Relaxed surfaces of Hf3S6In2 (P-31m)

Miller indices refer to the conventional cell with roughly a = 6.2 Å, c = 7.9 Å. A slab's termination, or an adsorbate's site, needn't be the most stable one. Unless it was free, the lattice is the bulk crystal's, which may come from another functional.

A (0001) slab (6 Hf, 4 In and 12 S atoms), relaxed in r2SCAN:
22
Lattice="6.2072 0 0 -3.1036 5.3756 0 0 0 31.0031" pbc="T T F"
In 3.104 1.792 7.974
S 4.141 0.017 9.958
S 1.048 1.781 9.958
S 4.123 3.578 9.958
Hf 0 3.584 11.429
Hf 0 0 11.471
Hf 3.104 1.792 11.526
S -1.015 1.8 12.968
S 2.052 3.597 12.968
S -1.037 5.354 12.968
In 0 3.584 15.328
In 3.104 1.792 15.675
S 4.141 0.021 18.035
S 1.051 1.779 18.035
S 4.118 3.576 18.035
Hf 0 0 19.532
Hf 0 3.584 19.478
Hf 3.104 1.792 19.574
S -1.019 1.798 21.045
S 2.056 3.594 21.045
S -1.037 5.359 21.045
In 0 3.584 23.029

A (0001) slab (6 Hf, 4 In and 12 S atoms), relaxed in r2SCAN with the first 8 atoms held:
22
Lattice="6.2072 0 0 -3.1036 5.3756 0 0 0 28.5026" pbc="T T F"
In 3.104 1.792 13.001
In 0 3.584 13.001
S 4.139 0 15.502
S 1.034 1.791 15.502
S -2.069 3.584 15.502
Hf 0 0 17.002
Hf 3.104 1.792 17.002
Hf 0 3.584 17.002
S 4.152 0 7.509
S 1.028 1.78 7.509
S -2.076 3.595 7.509
Hf 3.104 1.792 8.938
Hf 0 3.584 8.938
Hf 0 0 8.982
S 2.079 0 10.473
S -1.04 1.8 10.473
S 2.064 3.575 10.473
S 2.068 0 18.535
S -1.034 1.791 18.535
S 2.07 3.585 18.535
In 3.104 1.792 20.651
In 0 3.584 20.651
